Relaxed point defects in Zn2TaN3 (Cmc21)

Each is one defect in a periodic cell, named by the atoms that it adds and removes. Nearby atoms may have rearranged, and its site needn't be the most stable one. Unless it was free, the lattice is the bulk crystal's, which may come from another functional.

One interstitial S atom (N36STa12Zn24, charge -2), loosely relaxed in r2SCAN:
73
Lattice="-9.7975 0 0 -4.8988 8.5997 0 0 0 -10.7527" pbc="T T T"
Zn -8.076 6.625 -10.751
Zn -1.613 0.84 -10.707
Zn -8.052 0.884 -10.736
Zn -11.511 6.574 -10.735
N -4.202 4.839 -10.096
N -4.873 0.863 -8.797
N -9.676 3.747 -8.798
N -6.51 3.844 -8.751
N -1.469 0.899 -8.701
N -8.177 0.997 -8.708
N -11.365 6.725 -8.711
N -8.272 6.683 -8.715
N -4.984 6.805 -8.68
S -2.896 3.525 -8.347
Ta -4.906 4.847 -8.341
Ta -9.749 1.884 -8.086
Zn -6.537 1.974 -8.07
Ta -9.797 7.615 -8.079
Zn -13.028 7.691 -8.075
Zn -8.064 4.801 -8.039
Zn -6.634 7.638 -8.038
Zn -11.089 4.957 -7.862
Zn -3.152 1.443 -7.781
N -4.809 4.843 -6.151
N -6.409 1.857 -6.053
N -9.754 1.967 -6.101
N -13.053 7.665 -6.056
N -9.775 7.667 -6.09
N -8.193 4.765 -6.025
N -6.503 7.645 -6.037
N -11.25 4.796 -5.867
N -3.298 1.779 -5.817
Ta -4.871 6.728 -5.569
Zn -6.498 3.789 -5.523
Zn -8.064 0.932 -5.353
Zn -3.176 3.784 -5.394
Ta -4.911 0.906 -5.337
Zn -1.596 0.873 -5.26
Ta -9.712 3.818 -5.346
Zn -8.076 6.647 -5.32
Zn -11.487 6.689 -5.296
N -4.883 6.709 -3.627
N -6.541 3.729 -3.524
N -4.917 0.825 -3.359
N -9.759 3.708 -3.379
N -8.2 0.929 -3.332
N -1.52 0.926 -3.269
N -3.303 3.791 -3.32
N -11.36 6.687 -3.289
N -8.211 6.679 -3.307
Ta -4.99 4.775 -3.041
Ta -9.747 1.847 -2.691
Zn -6.573 1.933 -2.672
Zn -3.18 1.922 -2.696
Zn -11.497 4.762 -2.688
Zn -8.034 4.77 -2.673
Zn -13.049 7.622 -2.674
Ta -9.78 7.571 -2.67
Zn -6.525 7.596 -2.606
N -5.443 5.136 -1.305
N -3.269 1.774 -0.671
N -9.728 1.922 -0.713
N -6.411 1.896 -0.65
N -11.249 4.724 -0.683
N -8.226 4.742 -0.674
N -13.096 7.592 -0.655
N -9.797 7.68 -0.695
N -6.467 7.589 -0.593
Zn -2.975 3.603 -0.073
Zn -6.483 3.85 -0.068
Ta -4.866 0.949 -0.036
Ta -9.724 3.796 -0.031
Ta -4.85 6.611 -0.015

One interstitial S atom (N36STa12Zn24), loosely relaxed in r2SCAN:
73
Lattice="-9.7975 0 0 -4.8988 8.5997 0 0 0 -10.7527" pbc="T T T"
Zn -11.493 6.674 -10.749
S -1.916 1.414 -9.191
N -4.996 0.945 -8.858
N -4.896 6.626 -8.852
N -9.749 3.82 -8.831
N -6.467 3.898 -8.754
N -3.354 4.012 -8.789
N -8.267 6.735 -8.763
N -8.156 1.033 -8.731
N -11.372 6.761 -8.737
N -1.115 0.479 -8.052
Zn -6.58 2.021 -8.066
Zn -11.44 4.839 -8.112
Zn -8.14 4.822 -8.101
Ta -4.917 4.821 -8.1
Zn -13.029 7.714 -8.087
Ta -9.811 7.681 -8.146
Ta -9.662 1.929 -8.013
Zn -3.618 2.2 -7.972
Zn -6.61 7.288 -7.876
N -9.806 7.748 -6.161
N -11.355 4.809 -6.084
N -8.195 4.806 -6.066
N -4.873 4.859 -6.102
N -13.143 7.666 -6.062
N -6.437 1.947 -6.041
N -3.326 1.938 -6.038
N -9.684 2.074 -6.015
N -6.49 7.541 -5.865
Zn -1.651 0.929 -5.506
Zn -8.055 0.937 -5.376
Ta -4.901 1 -5.438
Zn -6.576 3.839 -5.367
Ta -9.776 3.94 -5.423
Zn -3.174 3.856 -5.39
Zn -11.5 6.695 -5.405
Ta -4.865 6.701 -5.378
Zn -8.187 6.664 -5.337
N -4.917 0.9 -3.468
N -9.788 3.827 -3.45
N -8.187 0.971 -3.373
N -1.558 0.986 -3.396
N -3.304 3.885 -3.38
N -4.858 6.628 -3.4
N -11.371 6.73 -3.369
N -6.46 3.869 -3.35
N -8.265 6.705 -3.33
Ta -9.754 1.927 -2.859
Zn -3.233 1.977 -2.836
Zn -6.58 7.648 -2.813
Zn -6.58 1.969 -2.703
Zn -11.464 4.834 -2.682
Zn -8.106 4.817 -2.669
Ta -4.876 4.762 -2.737
Ta -9.812 7.644 -2.744
Zn -12.992 7.7 -2.67
N -9.747 1.994 -0.895
N -3.431 1.967 -0.817
N -4.896 4.857 -0.766
N -6.482 7.576 -0.757
N -9.814 7.747 -0.76
N -6.508 1.924 -0.686
N -11.353 4.78 -0.659
N -8.254 4.768 -0.661
N -13.139 7.647 -0.654
Zn -1.705 0.922 -0.648
Ta -4.937 1.024 -0.101
Ta -9.804 3.827 -0.052
Zn -3.225 3.827 -0.054
Ta -4.916 6.723 -0.076
Zn -8.141 0.958 -0.012
Zn -6.596 3.821 -0.012
Zn -8.13 6.677 -0.027

One interstitial S atom (N36STa12Zn24, charge +2), loosely relaxed in r2SCAN:
73
Lattice="-9.7975 0 0 -4.8988 8.5997 0 0 0 -10.7527" pbc="T T T"
Zn -3.285 3.801 -10.679
N -11.349 4.962 -10.7
Zn -8.064 6.655 -10.743
S -10.961 5.544 -9.111
N -9.46 3.557 -8.936
N -4.914 6.598 -8.857
N -11.533 7.073 -8.931
N -8.164 0.935 -8.755
N -4.84 0.863 -8.848
N -1.511 0.976 -8.775
N -3.528 3.66 -8.68
N -6.496 3.814 -8.747
N -8.127 6.741 -8.733
Ta -9.737 7.62 -8.192
Ta -9.714 1.815 -8.113
Zn -3.192 1.776 -8.068
Zn -6.553 1.918 -8.096
Ta -4.982 4.743 -8.105
Zn -8.068 4.829 -8.063
Zn -6.521 7.692 -8.072
Zn -13.176 7.687 -8.046
Zn -11.912 4.27 -7.559
N -9.781 7.692 -6.219
N -6.427 1.9 -6.071
N -9.767 1.985 -6.116
N -4.925 4.832 -6.116
N -3.305 1.87 -6.047
N -8.223 4.764 -6.049
N -13.132 7.619 -6.043
N -6.446 7.644 -6.048
N -11.395 4.734 -5.798
Ta -4.887 0.953 -5.472
Zn -8.064 0.93 -5.415
Zn -1.661 0.925 -5.367
Ta -9.738 3.815 -5.398
Zn -6.591 3.773 -5.367
Zn -11.463 6.735 -5.438
Zn -8.089 6.668 -5.428
Ta -4.912 6.701 -5.432
Zn -3.396 3.705 -5.286
N -4.876 0.89 -3.489
N -4.907 6.601 -3.455
N -8.194 0.996 -3.409
N -1.547 0.968 -3.36
N -9.77 3.773 -3.407
N -8.202 6.697 -3.406
N -6.451 3.833 -3.348
N -3.345 3.793 -3.29
N -11.352 6.745 -3.337
Zn -11.501 4.816 -3.246
Ta -9.765 1.876 -2.777
Ta -9.728 7.64 -2.796
Zn -13.067 7.709 -2.805
Zn -6.561 1.929 -2.704
Zn -3.183 1.9 -2.674
Zn -8.07 4.824 -2.71
Ta -4.902 4.754 -2.718
Zn -6.571 7.669 -2.713
N -9.784 1.974 -0.811
N -13.226 7.713 -0.785
N -9.713 7.733 -0.808
N -6.428 1.889 -0.673
N -3.291 1.947 -0.658
N -8.19 4.771 -0.694
N -4.882 4.85 -0.739
N -6.475 7.634 -0.695
Zn -11.516 6.926 -0.511
Ta -4.851 0.998 -0.08
Ta -9.677 3.789 -0.061
Ta -4.918 6.729 -0.082
Zn -8.091 0.948 -0.015
Zn -1.657 0.931 -0.03
Zn -6.562 3.783 -0.007

One interstitial S atom (N36STa12Zn24, charge +4), loosely relaxed in r2SCAN:
73
Lattice="-9.7975 0 0 -4.8988 8.5997 0 0 0 -10.7527" pbc="T T T"
Zn -8.133 6.636 -10.75
Zn -8.121 0.931 -10.741
Ta -4.914 0.994 -10.687
Zn -6.576 3.8 -10.736
Zn -11.505 6.693 -10.743
S -2.293 2.653 -9.679
N -1.792 1.384 -8.769
N -4.904 6.542 -8.804
N -5.008 0.853 -8.743
N -8.291 0.955 -8.719
N -3.193 3.559 -8.678
N -9.696 3.75 -8.746
N -6.388 3.832 -8.697
N -11.409 6.655 -8.719
N -8.264 6.685 -8.741
Ta -4.8 4.673 -8.159
Ta -9.766 1.936 -8.051
Ta -9.84 7.562 -8.094
Zn -13.022 7.664 -8.06
Zn -6.659 1.929 -8.01
Zn -11.341 4.841 -7.965
Zn -8.049 4.804 -8.042
Zn -6.608 7.369 -8.016
Zn -3.491 1.649 -7.642
N -4.859 4.808 -6.2
N -9.769 1.992 -6.092
N -13.135 7.639 -6.053
N -9.802 7.701 -6.125
N -6.471 7.666 -6.087
N -6.473 1.889 -6.008
N -11.356 4.789 -5.988
N -8.184 4.791 -6.044
N -3.356 1.876 -5.734
Ta -4.897 6.704 -5.507
Zn -8.111 0.912 -5.352
Zn -1.594 0.9 -5.355
Zn -6.576 3.789 -5.386
Ta -9.753 3.884 -5.439
Zn -3.199 3.867 -5.375
Zn -11.503 6.697 -5.364
Zn -8.123 6.679 -5.357
Ta -4.995 0.915 -5.323
N -9.747 3.791 -3.476
N -4.901 6.656 -3.536
N -6.481 3.833 -3.365
N -11.367 6.808 -3.361
N -4.911 0.902 -3.33
N -1.512 0.947 -3.254
N -8.181 0.982 -3.338
Zn -3.184 1.94 -3.252
N -8.264 6.714 -3.341
N -3.309 3.886 -3.212
Ta -9.709 1.938 -2.778
Ta -4.968 4.82 -2.806
Zn -11.322 4.912 -2.84
Zn -6.579 7.582 -2.775
Zn -8.101 4.826 -2.671
Ta -9.794 7.633 -2.66
Zn -13.027 7.691 -2.682
Zn -6.574 1.959 -2.63
Zn -3.16 3.975 -0.983
N -9.739 2.017 -0.793
N -11.248 4.879 -0.772
N -4.938 4.867 -0.813
Zn -1.588 0.848 -0.711
N -13.159 7.635 -0.654
N -6.492 7.557 -0.693
N -9.77 7.782 -0.661
N -6.429 1.891 -0.594
N -8.204 4.73 -0.645
N -3.188 2.064 -0.203
Ta -4.91 6.701 -0.055
Ta -9.794 3.871 -0.041

One interstitial S atom (N36STa12Zn24, charge -1, atomic moments summing to 0.8 μB), loosely relaxed in r2SCAN:
73
Lattice="-9.7975 0 0 -4.8988 8.5997 0 0 0 -10.7527" pbc="T T T"
Zn -8.068 6.634 -10.75
Zn -1.597 0.843 -10.716
Zn -8.049 0.881 -10.736
Zn -11.487 6.59 -10.734
N -4.28 4.699 -10.15
N -4.876 0.876 -8.799
N -9.7 3.745 -8.799
N -1.478 0.917 -8.703
N -8.186 0.973 -8.71
N -6.562 3.838 -8.713
N -11.358 6.733 -8.71
N -8.26 6.699 -8.716
N -4.987 6.753 -8.703
S -2.931 3.603 -8.42
Ta -4.981 4.817 -8.287
Ta -9.744 1.881 -8.086
Zn -6.556 1.944 -8.055
Ta -9.79 7.627 -8.078
Zn -13.024 7.677 -8.059
Zn -8.116 4.822 -8.02
Zn -6.621 7.653 -8.036
Zn -11.09 4.97 -7.852
Zn -3.159 1.495 -7.825
N -4.822 4.836 -6.176
N -9.75 1.968 -6.104
N -9.769 7.68 -6.09
N -6.413 1.862 -6.045
N -8.196 4.768 -6.009
N -6.485 7.639 -6.035
N -13.067 7.654 -6.047
N -3.29 1.807 -5.861
N -11.262 4.794 -5.868
Zn -6.509 3.788 -5.49
Ta -4.872 6.715 -5.542
Zn -8.066 0.926 -5.351
Ta -4.898 0.923 -5.35
Zn -3.18 3.792 -5.395
Zn -1.599 0.882 -5.283
Ta -9.719 3.818 -5.347
Zn -11.481 6.695 -5.297
Zn -8.073 6.655 -5.318
N -4.886 6.678 -3.593
N -6.511 3.753 -3.49
N -4.906 0.837 -3.374
N -9.748 3.708 -3.379
N -8.194 0.929 -3.329
N -1.515 0.93 -3.287
N -3.298 3.794 -3.315
N -11.352 6.698 -3.293
N -8.208 6.681 -3.303
Ta -4.959 4.767 -2.979
Ta -9.743 1.845 -2.694
Zn -6.567 1.932 -2.675
Zn -3.178 1.907 -2.712
Zn -11.47 4.777 -2.709
Zn -8.041 4.774 -2.673
Zn -13.034 7.627 -2.671
Ta -9.774 7.583 -2.676
Zn -6.534 7.616 -2.626
N -5.385 5.084 -1.196
N -3.255 1.758 -0.684
N -9.721 1.927 -0.714
N -6.41 1.889 -0.65
N -11.238 4.744 -0.698
N -8.214 4.746 -0.667
N -9.79 7.683 -0.697
N -13.098 7.583 -0.646
N -6.445 7.588 -0.609
Zn -2.938 3.592 -0.153
Ta -4.859 0.951 -0.038
Ta -9.722 3.802 -0.035
Zn -6.526 3.807 -0.04
Ta -4.852 6.63 -0.009

One interstitial S atom (N36STa12Zn24, charge +1, atomic moments summing to 0.7 μB), loosely relaxed in r2SCAN:
73
Lattice="-9.7975 0 0 -4.8988 8.5997 0 0 0 -10.7527" pbc="T T T"
S -1.896 1.427 -9.234
N -4.967 0.941 -8.859
N -9.734 3.831 -8.828
N -3.326 3.942 -8.767
N -4.886 6.631 -8.842
N -8.268 6.721 -8.757
N -8.166 1.033 -8.74
N -6.449 3.89 -8.742
N -11.376 6.761 -8.737
N -1.136 0.456 -8.171
Zn -6.566 2.01 -8.062
Zn -11.437 4.846 -8.104
Zn -8.123 4.818 -8.083
Ta -4.894 4.811 -8.113
Zn -13.017 7.709 -8.067
Ta -9.81 7.668 -8.141
Ta -9.643 1.961 -8.039
Zn -3.639 2.168 -7.924
Zn -6.618 7.262 -7.865
N -9.808 7.745 -6.158
N -9.719 2.046 -6.065
N -11.354 4.813 -6.079
N -8.2 4.795 -6.057
N -4.878 4.859 -6.124
N -13.144 7.662 -6.051
N -6.44 1.938 -6.044
N -3.318 1.926 -6.008
N -6.49 7.576 -5.878
Zn -8.063 0.937 -5.376
Zn -1.663 0.929 -5.43
Ta -4.908 0.99 -5.424
Zn -6.573 3.832 -5.365
Ta -9.785 3.924 -5.434
Zn -3.175 3.861 -5.385
Zn -11.499 6.695 -5.388
Ta -4.872 6.702 -5.387
Zn -8.184 6.663 -5.339
N -4.922 0.901 -3.457
N -9.789 3.823 -3.464
N -8.191 0.98 -3.374
N -6.454 3.874 -3.35
N -3.307 3.898 -3.381
N -4.864 6.633 -3.411
N -11.373 6.733 -3.36
N -1.559 0.989 -3.337
N -8.267 6.704 -3.335
Ta -9.744 1.941 -2.839
Zn -3.262 1.998 -2.845
Zn -6.581 7.619 -2.809
Zn -6.582 1.976 -2.701
Zn -11.464 4.838 -2.683
Zn -8.102 4.819 -2.676
Ta -4.878 4.771 -2.733
Ta -9.813 7.641 -2.737
Zn -12.996 7.703 -2.674
N -9.757 2.001 -0.87
Zn -1.729 0.932 -0.781
N -3.427 1.979 -0.81
N -4.895 4.865 -0.753
N -9.814 7.75 -0.753
N -6.505 1.932 -0.681
N -11.353 4.787 -0.657
N -8.247 4.776 -0.666
N -6.487 7.595 -0.735
N -13.143 7.651 -0.656
Ta -4.939 1.024 -0.103
Ta -9.797 3.848 -0.056
Zn -3.222 3.841 -0.051
Ta -4.916 6.731 -0.075
Zn -8.135 0.957 -0.031
Zn -6.595 3.828 -0.008
Zn -11.496 6.682 0
Zn -8.134 6.681 -0.024

One interstitial S atom (N36STa12Zn24, charge +3, atomic moments summing to 0.7 μB), loosely relaxed in r2SCAN:
73
Lattice="-9.7975 0 0 -4.8988 8.5997 0 0 0 -10.7527" pbc="T T T"
Zn -1.715 0.937 -10.711
Zn -6.635 3.817 -10.745
Zn -3.268 3.793 -10.729
Zn -8.148 6.665 -10.725
Zn -12.951 7.455 -9.167
N -11.237 6.568 -8.894
N -4.971 6.625 -8.918
N -4.918 0.872 -8.785
N -9.779 3.686 -8.759
N -1.564 0.997 -8.669
N -3.377 3.845 -8.698
N -6.494 3.907 -8.721
N -8.216 6.744 -8.692
N -8.198 0.748 -8.313
Zn -11.507 4.776 -8.058
Ta -4.913 4.808 -8.111
Ta -9.805 7.598 -8.101
Ta -9.835 1.883 -8.007
Zn -3.23 1.953 -8.044
Zn -6.365 2.107 -8.033
Zn -8.144 4.841 -8.04
Zn -6.583 7.685 -8.046
S -12.363 8.516 -7.075
N -9.832 2.014 -6.054
N -4.924 4.928 -6.116
N -9.8 7.742 -6.087
N -3.312 1.911 -6.021
N -6.394 2.08 -5.98
N -11.426 4.799 -6.041
N -8.286 4.807 -6.025
N -13.144 7.632 -6.017
N -6.483 7.653 -6.013
Ta -4.87 1.024 -5.392
Zn -3.255 3.82 -5.363
Ta -9.856 3.911 -5.405
Zn -8.154 6.696 -5.361
Ta -4.975 6.742 -5.381
Zn -1.712 0.948 -5.306
Zn -6.605 3.967 -5.339
Zn -11.359 6.607 -5.27
Zn -8.065 1.419 -5.121
N -4.898 0.916 -3.425
N -9.837 3.782 -3.433
N -3.372 3.827 -3.353
N -4.938 6.645 -3.404
N -1.585 0.997 -3.306
N -6.524 3.873 -3.336
N -11.388 6.707 -3.294
N -8.249 6.713 -3.347
N -8.242 1.003 -3.223
Ta -9.85 1.939 -2.699
Zn -6.514 1.997 -2.671
Ta -4.928 4.747 -2.748
Zn -11.536 4.778 -2.686
Zn -8.156 4.833 -2.653
Ta -9.79 7.647 -2.743
Zn -13.037 7.652 -2.739
Zn -6.637 7.699 -2.681
Zn -3.228 1.961 -2.643
N -4.949 4.806 -0.775
N -9.776 7.733 -0.768
N -9.804 1.955 -0.701
N -11.398 4.656 -0.677
N -6.544 7.666 -0.67
N -6.45 1.934 -0.632
N -3.347 1.892 -0.622
N -8.286 4.764 -0.631
N -13.14 7.583 -0.569
Zn -8.091 0.937 -0.487
Zn -11.326 6.552 -0.209
Ta -5.029 6.671 -0.146
Ta -4.904 0.977 -0.025
Ta -9.824 3.821 0.001
